Relaxed structures from a DFT study of Ga on Ge's site at the 30° Shockley partial in Ge (Fd-3m)

They can include metastable forms and reference structures, such as a clean host or a free molecule. Learned potentials proposed many of the starting structures, and made any amorphous part.

The defect in the dipole's cell (GaGe575, charge -1), relaxed in r2SCAN:
576
Lattice="21.4749 -19.7064 0.976 20.3655 19.7064 -0.8394 0 0 16.0607" pbc="T T T"
Ge 12.514 9.424 -0.338
Ge 28.772 10.253 -0.28
Ge 17.226 6.144 -0.163
Ge 26.496 6.96 -0.189
Ge 26.473 9.411 -0.198
Ge 14.854 10.238 -0.216
Ge 14.875 12.707 -0.193
Ge 21.945 2.859 -0.053
Ge 17.281 3.686 -0.094
Ge 24.248 3.684 -0.079
Ge 24.19 6.138 -0.136
Ge 19.548 6.959 -0.134
Ge 19.525 9.418 -0.149
Ge 21.845 10.234 -0.145
Ge 21.85 12.693 -0.115
Ge 17.215 13.524 -0.126
Ge 24.167 13.513 -0.142
Ge 24.203 15.971 -0.075
Ge 17.269 15.988 -0.046
Ge 19.613 16.811 -0.022
Ge 19.748 -0.417 0.086
Ge 15.2 0.404 0.072
Ge 22.046 0.404 0.064
Ge 12.936 -0.43 0.153
Ge 12.97 -2.901 0.286
Ge 26.894 -2.864 0.268
Ge 29.325 -6.958 0.425
Ge 10.747 -6.303 0.46
Ge 31.653 -6.097 0.526
Ge 10.741 -3.896 0.459
Ge 31.68 -3.609 0.465
Ge 8.41 -7.022 0.584
Ge 6.14 -2.896 0.703
Ge 34.027 -2.803 0.843
Ge 6.202 -0.41 0.879
Ge 3.946 0.427 0.977
Ge 41.283 -0.422 1.112
Ge 38.995 0.411 1.174
Ge 4.231 2.886 1.204
Ga 34.247 -0.392 1.333
Ge 6.6 3.686 1.282
Ge 6.647 6.154 1.368
Ge 34.564 3.749 1.495
Ge 34.583 6.189 1.54
Ge 8.996 6.94 1.58
Ge 11.346 10.272 1.641
Ge 32.254 2.974 1.733
Ge 13.713 6.137 1.746
Ge 29.961 7.01 1.673
Ge 29.944 9.448 1.695
Ge 9.6 -0.653 1.794
Ge 11.435 2.81 1.753
Ge 13.756 3.671 1.832
Ge 27.67 6.153 1.806
Ge 16.042 6.959 1.828
Ge 16.029 9.423 1.806
Ge 25.315 10.227 1.819
Ge 25.313 12.677 1.845
Ge 18.461 2.861 1.938
Ge 25.422 2.865 1.928
Ge 20.773 3.68 1.943
Ge 27.716 3.698 1.863
Ge 20.714 6.137 1.883
Ge 23.028 6.955 1.873
Ge 23.003 9.409 1.859
Ge 18.358 10.24 1.854
Ge 18.37 12.702 1.884
Ge 20.698 13.519 1.902
Ge 30.085 -0.374 2.038
Ge 25.556 0.408 2.02
Ge 20.748 15.979 1.976
Ge 23.072 16.807 1.957
Ge 16.288 -0.42 2.134
Ge 23.256 -0.417 2.06
Ge 11.749 0.383 2.133
Ge 18.588 0.407 2.091
Ge 18.758 -16.82 2.193
Ge 21.081 -15.989 2.173
Ge 21.136 -13.529 2.248
Ge 21.071 -3.691 2.208
Ge 16.422 -2.876 2.225
Ge 23.383 -2.872 2.213
Ge 16.522 -12.692 2.306
Ge 23.462 -12.71 2.264
Ge 16.524 -10.241 2.332
Ge 23.48 -10.248 2.296
Ge 18.835 -9.421 2.292
Ge 25.809 -9.433 2.343
Ge 18.814 -6.966 2.279
Ge 25.8 -6.969 2.323
Ge 14.173 -6.166 2.346
Ge 21.127 -6.147 2.267
Ge 14.129 -3.712 2.291
Ge 28.092 -3.678 2.319
Ge 28.127 -6.146 2.403
Ge 9.581 -3.01 2.433
Ge 30.408 -2.809 2.387
Ge 32.253 0.611 2.353
Ge 30.493 -10.28 2.51
Ge 11.897 -9.461 2.456
Ge 11.882 -7.023 2.48
Ge 32.843 -6.948 2.568
Ge 7.255 -6.217 2.612
Ge 7.276 -3.779 2.655
Ge 35.192 -6.156 2.782
Ge 35.217 -3.689 2.831
Ge 7.578 0.374 2.803
Ge 37.59 -2.883 2.943
Ge 2.829 -0.426 2.978
Ge 0.544 0.415 3.039
Ge 37.877 -0.422 3.187
Ge 35.618 0.403 3.238
Ge 7.801 2.823 3.271
Ge 35.703 2.874 3.456
Ge 10.177 6.08 3.624
Ge 33.431 7.009 3.565
Ge 10.172 3.583 3.686
Ge 31.103 3.889 3.694
Ge 31.092 6.293 3.697
Ge 12.511 6.939 3.726
Ge 12.515 9.424 3.678
Ge 28.79 10.236 3.734
Ge 26.508 6.966 3.823
Ge 26.479 9.417 3.816
Ge 14.853 10.241 3.802
Ge 14.871 12.712 3.825
Ge 14.951 2.854 3.884
Ge 28.875 2.889 3.869
Ge 17.274 3.678 3.924
Ge 24.256 3.682 3.933
Ge 17.219 6.138 3.853
Ge 24.202 6.138 3.877
Ge 19.542 6.956 3.881
Ge 19.524 9.416 3.864
Ge 21.845 10.235 3.869
Ge 21.857 12.695 3.897
Ge 17.21 13.523 3.896
Ge 24.177 13.514 3.87
Ge 24.224 15.973 3.934
Ge 28.892 0.417 4.012
Ge 21.953 2.861 3.961
Ge 17.257 15.987 3.971
Ge 19.599 16.809 3.999
Ge 19.797 -0.415 4.088
Ge 26.632 -0.415 4.089
Ge 15.075 0.401 4.121
Ge 22.095 0.406 4.066
Ge 22.216 -16.818 4.172
Ge 17.63 -15.978 4.227
Ge 24.557 -15.989 4.196
Ge 17.596 -3.696 4.232
Ge 24.562 -3.697 4.245
Ge 19.898 -2.87 4.204
Ge 12.768 -0.456 4.232
Ge 17.672 -13.524 4.293
Ge 24.619 -13.527 4.275
Ge 19.985 -12.701 4.265
Ge 26.959 -12.715 4.341
Ge 19.994 -10.244 4.296
Ge 15.367 -9.423 4.349
Ge 22.313 -9.426 4.3
Ge 15.346 -6.973 4.341
Ge 22.293 -6.968 4.285
Ge 24.615 -6.155 4.313
Ge 17.651 -6.15 4.287
Ge 12.972 -2.904 4.308
Ge 26.876 -2.864 4.284
Ge 13.068 -10.267 4.432
Ge 26.987 -10.245 4.366
Ge 29.337 -6.946 4.437
Ge 29.326 -9.43 4.487
Ge 10.7 -6.173 4.484
Ge 31.674 -6.085 4.533
Ge 10.683 -3.71 4.491
Ge 31.689 -3.588 4.465
Ge 8.406 -7.023 4.601
Ge 6.183 -2.925 4.708
Ge 6.4 -0.459 4.824
Ge 34.081 -2.838 4.854
Ge 4.098 0.407 4.941
Ge 32.306 0.64 4.908
Ge 34.457 -0.402 5.239
Ge 41.233 -0.426 5.177
Ge 38.95 0.412 5.245
Ge 4.254 2.876 5.206
Ge 6.615 3.678 5.277
Ge 6.657 6.149 5.372
Ge 34.587 3.779 5.474
Ge 34.59 6.213 5.55
Ge 32.292 2.987 5.601
Ge 9.003 6.94 5.589
Ge 29.953 7.02 5.742
Ge 29.942 9.455 5.741
Ge 11.347 10.275 5.655
Ge 11.404 2.792 5.783
Ge 13.702 6.124 5.766
Ge 27.662 6.157 5.83
Ge 16.035 6.949 5.844
Ge 16.027 9.415 5.819
Ge 25.313 10.223 5.835
Ge 30.27 -0.359 5.931
Ge 13.738 3.652 5.852
Ge 27.707 3.703 5.871
Ge 20.717 6.137 5.895
Ge 23.03 6.954 5.883
Ge 23.002 9.408 5.872
Ge 18.358 10.233 5.868
Ge 18.377 12.695 5.896
Ge 25.307 12.673 5.866
Ge 20.705 13.516 5.914
Ge 18.466 2.862 5.95
Ge 25.415 2.867 5.953
Ge 20.776 3.681 5.955
Ge 20.758 15.976 5.983
Ge 23.085 16.807 5.963
Ge 16.326 -0.422 6.099
Ge 23.221 -0.419 6.113
Ge 18.616 0.408 6.073
Ge 25.509 0.411 6.09
Ge 18.752 -16.819 6.216
Ge 21.077 -15.986 6.196
Ge 21.066 -3.692 6.227
Ge 16.427 -2.877 6.231
Ge 23.377 -2.873 6.231
Ge 21.133 -13.526 6.266
Ge 16.53 -12.684 6.315
Ge 23.459 -12.703 6.282
Ge 16.526 -10.235 6.347
Ge 23.482 -10.241 6.311
Ge 18.837 -9.419 6.309
Ge 18.811 -6.965 6.299
Ge 25.808 -6.959 6.336
Ge 21.124 -6.148 6.286
Ge 14.136 -3.715 6.312
Ge 28.106 -3.66 6.328
Ge 11.575 0.356 6.256
Ge 11.897 -9.464 6.443
Ge 25.813 -9.426 6.361
Ge 11.886 -7.028 6.442
Ge 14.178 -6.168 6.354
Ge 28.14 -6.132 6.413
Ge 30.439 -2.798 6.393
Ge 30.495 -10.279 6.524
Ge 32.837 -6.943 6.586
Ge 7.247 -6.224 6.633
Ge 9.548 -3 6.582
Ge 7.253 -3.787 6.704
Ge 35.183 -6.152 6.802
Ge 35.218 -3.68 6.886
Ge 2.904 -0.425 6.937
Ge 7.392 0.412 6.927
Ge 37.582 -2.882 6.969
Ge 0.62 0.415 7.009
Ge 37.737 -0.411 7.235
Ge 9.53 -0.647 7.258
Ge 35.429 0.447 7.348
Ge 7.764 2.846 7.305
Ge 35.652 2.914 7.471
Ge 10.168 6.085 7.643
Ge 33.432 7.013 7.581
Ge 10.154 3.591 7.707
Ge 31.161 3.701 7.691
Ge 31.139 6.163 7.7
Ge 12.506 6.94 7.741
Ge 12.515 9.424 7.691
Ge 26.495 6.961 7.842
Ge 26.472 9.412 7.833
Ge 14.855 10.237 7.812
Ge 28.771 10.255 7.752
Ge 14.878 12.708 7.834
Ge 14.966 2.852 7.896
Ge 28.872 2.893 7.875
Ge 17.281 3.684 7.936
Ge 17.227 6.142 7.867
Ge 24.189 6.139 7.895
Ge 19.548 6.958 7.896
Ge 19.526 9.417 7.88
Ge 21.846 10.234 7.885
Ge 21.852 12.693 7.915
Ge 17.219 13.519 7.904
Ge 24.168 13.513 7.888
Ge 29.075 0.445 7.954
Ge 21.944 2.86 7.978
Ge 24.247 3.685 7.951
Ge 17.276 15.982 7.981
Ge 24.203 15.97 7.955
Ge 19.618 16.808 8.007
Ge 19.745 -0.417 8.119
Ge 26.767 -0.41 8.064
Ge 15.201 0.404 8.103
Ge 22.043 0.404 8.097
Ge 22.235 -16.818 8.179
Ge 17.612 -15.986 8.245
Ge 24.573 -15.99 8.2
Ge 17.587 -3.694 8.25
Ge 19.889 -2.872 8.222
Ge 12.936 -0.43 8.183
Ge 17.659 -13.526 8.311
Ge 24.626 -13.528 8.282
Ge 19.978 -12.705 8.283
Ge 19.994 -10.246 8.312
Ge 22.314 -9.425 8.316
Ge 22.299 -6.966 8.299
Ge 17.64 -6.149 8.305
Ge 24.622 -6.149 8.327
Ge 24.57 -3.688 8.258
Ge 12.97 -2.901 8.316
Ge 26.892 -2.863 8.297
Ge 26.967 -12.723 8.351
Ge 26.989 -10.25 8.379
Ge 13.05 -10.246 8.449
Ge 15.361 -9.429 8.366
Ge 15.334 -6.978 8.36
Ge 29.326 -9.432 8.501
Ge 29.33 -6.946 8.454
Ge 10.747 -6.302 8.49
Ge 10.741 -3.896 8.489
Ge 31.668 -3.589 8.491
Ge 8.409 -7.021 8.616
Ge 31.665 -6.087 8.555
Ge 6.141 -2.896 8.733
Ge 34.042 -2.831 8.9
Ge 6.206 -0.41 8.91
Ge 3.951 0.427 9.008
Ge 41.295 -0.425 9.139
Ge 39.009 0.414 9.198
Ge 4.233 2.886 9.234
Ge 6.602 3.687 9.312
Ge 34.264 -0.382 9.37
Ge 6.649 6.155 9.399
Ge 34.565 3.767 9.526
Ge 34.583 6.206 9.57
Ge 8.997 6.941 9.61
Ge 29.959 7.01 9.705
Ge 29.943 9.449 9.727
Ge 11.348 10.271 9.67
Ge 9.601 -0.654 9.825
Ge 11.435 2.81 9.784
Ge 32.26 2.999 9.75
Ge 13.713 6.136 9.776
Ge 27.668 6.154 9.837
Ge 16.03 9.42 9.834
Ge 13.756 3.67 9.861
Ge 27.715 3.699 9.893
Ge 20.714 6.137 9.914
Ge 16.043 6.957 9.856
Ge 23.027 6.955 9.904
Ge 23.002 9.41 9.89
Ge 18.358 10.238 9.884
Ge 25.314 10.227 9.85
Ge 18.372 12.7 9.916
Ge 25.313 12.677 9.876
Ge 20.7 13.518 9.933
Ge 18.46 2.861 9.969
Ge 25.421 2.866 9.959
Ge 20.772 3.681 9.974
Ge 20.749 15.977 10.008
Ge 23.073 16.806 9.987
Ge 23.256 -0.417 10.093
Ge 30.095 -0.391 10.053
Ge 18.586 0.407 10.123
Ge 25.556 0.409 10.053
Ge 18.762 -16.818 10.223
Ge 21.085 -15.988 10.202
Ge 21.07 -3.69 10.239
Ge 23.382 -2.872 10.244
Ge 16.287 -0.42 10.165
Ge 11.75 0.382 10.163
Ge 21.137 -13.529 10.278
Ge 16.525 -12.689 10.337
Ge 23.463 -12.709 10.294
Ge 23.481 -10.247 10.326
Ge 18.836 -9.42 10.322
Ge 18.813 -6.966 10.309
Ge 21.126 -6.147 10.298
Ge 14.129 -3.711 10.322
Ge 28.088 -3.678 10.349
Ge 16.422 -2.876 10.255
Ge 16.525 -10.239 10.362
Ge 25.81 -9.432 10.374
Ge 25.8 -6.968 10.353
Ge 14.172 -6.165 10.377
Ge 28.129 -6.145 10.434
Ge 30.409 -2.82 10.429
Ge 32.246 0.642 10.392
Ge 30.494 -10.279 10.54
Ge 11.895 -9.459 10.487
Ge 11.881 -7.021 10.511
Ge 9.582 -3.01 10.464
Ge 32.843 -6.948 10.6
Ge 7.254 -6.217 10.643
Ge 7.276 -3.778 10.687
Ge 35.193 -6.163 10.809
Ge 7.58 0.374 10.834
Ge 35.235 -3.695 10.893
Ge 37.606 -2.894 10.975
Ge 2.833 -0.427 11.007
Ge 0.55 0.415 11.067
Ge 37.896 -0.434 11.201
Ge 35.636 0.396 11.29
Ge 7.801 2.822 11.302
Ge 35.697 2.882 11.48
Ge 33.43 7.012 11.598
Ge 10.172 3.583 11.716
Ge 31.106 3.881 11.73
Ge 10.176 6.08 11.654
Ge 31.094 6.289 11.725
Ge 12.515 9.422 11.708
Ge 12.511 6.938 11.755
Ge 26.478 9.418 11.847
Ge 14.854 10.237 11.828
Ge 28.789 10.237 11.766
Ge 14.95 2.854 11.915
Ge 28.875 2.889 11.9
Ge 17.218 6.139 11.884
Ge 24.201 6.139 11.908
Ge 19.541 6.957 11.912
Ge 26.507 6.967 11.854
Ge 19.524 9.416 11.895
Ge 21.845 10.236 11.9
Ge 14.873 12.706 11.855
Ge 21.857 12.695 11.929
Ge 17.211 13.52 11.926
Ge 24.177 13.514 11.901
Ge 28.915 0.417 12.039
Ge 21.953 2.862 11.991
Ge 17.273 3.679 11.954
Ge 24.256 3.683 11.964
Ge 17.259 15.982 12.014
Ge 24.223 15.974 11.965
Ge 19.6 16.807 12.03
Ge 19.796 -0.414 12.119
Ge 26.647 -0.414 12.114
Ge 22.094 0.407 12.097
Ge 22.218 -16.818 12.202
Ge 24.558 -15.988 12.225
Ge 19.898 -2.87 12.235
Ge 15.075 0.401 12.152
Ge 17.634 -15.984 12.257
Ge 17.67 -13.526 12.324
Ge 24.619 -13.527 12.305
Ge 19.985 -12.704 12.296
Ge 19.993 -10.245 12.326
Ge 22.313 -9.427 12.33
Ge 22.294 -6.969 12.315
Ge 24.615 -6.155 12.344
Ge 17.651 -6.15 12.318
Ge 17.596 -3.696 12.263
Ge 24.563 -3.696 12.275
Ge 12.971 -2.903 12.339
Ge 26.878 -2.864 12.317
Ge 12.767 -0.456 12.263
Ge 26.959 -12.716 12.371
Ge 26.987 -10.245 12.396
Ge 15.367 -9.422 12.38
Ge 15.346 -6.973 12.372
Ge 13.067 -10.264 12.462
Ge 29.326 -9.431 12.518
Ge 29.337 -6.947 12.469
Ge 10.699 -6.173 12.516
Ge 10.683 -3.71 12.522
Ge 31.693 -3.596 12.504
Ge 8.406 -7.022 12.632
Ge 31.675 -6.091 12.568
Ge 6.183 -2.925 12.739
Ge 34.085 -2.85 12.904
Ge 6.399 -0.458 12.855
Ge 4.097 0.406 12.972
Ge 32.331 0.629 12.959
Ge 41.23 -0.426 13.197
Ge 4.253 2.876 13.237
Ge 34.481 -0.417 13.283
Ge 38.948 0.411 13.276
Ge 6.614 3.677 13.307
Ge 6.656 6.147 13.403
Ge 34.592 3.775 13.514
Ge 32.297 2.983 13.637
Ge 34.591 6.211 13.579
Ge 9.002 6.937 13.62
Ge 11.345 10.271 13.685
Ge 11.404 2.792 13.814
Ge 13.701 6.124 13.797
Ge 29.956 7.015 13.773
Ge 16.026 9.416 13.85
Ge 29.943 9.452 13.769
Ge 13.738 3.653 13.883
Ge 27.709 3.702 13.903
Ge 20.716 6.138 13.926
Ge 27.663 6.156 13.859
Ge 16.034 6.951 13.874
Ge 23.029 6.954 13.914
Ge 23.001 9.408 13.903
Ge 18.357 10.234 13.9
Ge 25.313 10.224 13.866
Ge 18.375 12.696 13.929
Ge 25.306 12.673 13.897
Ge 20.703 13.518 13.945
Ge 30.279 -0.37 13.967
Ge 18.465 2.863 13.981
Ge 25.417 2.866 13.982
Ge 20.776 3.681 13.986
Ge 20.756 15.977 14.016
Ge 23.083 16.808 13.994
Ge 16.326 -0.422 14.129
Ge 23.227 -0.419 14.139
Ge 18.616 0.408 14.104
Ge 25.517 0.41 14.116
Ge 21.076 -15.986 14.225
Ge 18.752 -16.82 14.251
Ge 21.132 -13.527 14.297
Ge 16.531 -12.685 14.347
Ge 23.458 -12.704 14.312
Ge 23.481 -10.242 14.342
Ge 18.837 -9.419 14.34
Ge 18.812 -6.965 14.329
Ge 21.124 -6.148 14.316
Ge 14.136 -3.715 14.343
Ge 21.067 -3.691 14.257
Ge 16.427 -2.877 14.262
Ge 23.378 -2.873 14.262
Ge 11.574 0.356 14.287
Ge 16.526 -10.236 14.377
Ge 25.812 -9.427 14.391
Ge 25.807 -6.961 14.367
Ge 14.179 -6.168 14.385
Ge 28.139 -6.135 14.445
Ge 28.108 -3.662 14.359
Ge 30.444 -2.81 14.436
Ge 11.897 -9.465 14.475
Ge 11.886 -7.028 14.473
Ge 30.494 -10.283 14.555
Ge 32.836 -6.95 14.622
Ge 9.548 -2.999 14.613
Ge 7.247 -6.223 14.664
Ge 7.253 -3.787 14.735
Ge 35.185 -6.165 14.828
Ge 35.212 -3.704 14.937
Ge 37.571 -2.879 15.002
Ge 2.896 -0.424 14.966
Ge 0.609 0.414 15.04
Ge 7.391 0.412 14.958
Ge 9.529 -0.647 15.289
Ge 37.729 -0.404 15.256
Ge 7.764 2.846 15.336
Ge 35.43 0.432 15.407
Ge 35.665 2.896 15.497
Ge 33.435 7.008 15.614
Ge 10.153 3.591 15.738
Ge 31.166 3.694 15.734
Ge 10.167 6.085 15.674
Ge 31.142 6.157 15.73
Ge 12.505 6.94 15.772
Ge 14.966 2.853 15.926
Ge 28.875 2.891 15.906
Ge 29.078 0.444 15.991
Ge 26.771 -0.411 16.092
Ge 22.231 -16.819 16.211
Ge 24.569 -15.992 16.23
Ge 17.611 -15.979 16.277
Ge 17.663 -13.523 16.342
Ge 24.624 -13.531 16.313
Ge 19.98 -12.702 16.313
Ge 19.995 -10.244 16.342
Ge 22.315 -9.424 16.346
Ge 22.301 -6.965 16.33
Ge 17.64 -6.15 16.335
Ge 17.587 -3.694 16.28
Ge 24.572 -3.688 16.288
Ge 19.89 -2.872 16.252
Ge 26.963 -12.727 16.381
Ge 26.985 -10.256 16.409
Ge 15.361 -9.43 16.397
Ge 15.334 -6.979 16.39
Ge 24.623 -6.148 16.358
Ge 13.051 -10.251 16.479
Ge 29.32 -9.439 16.532
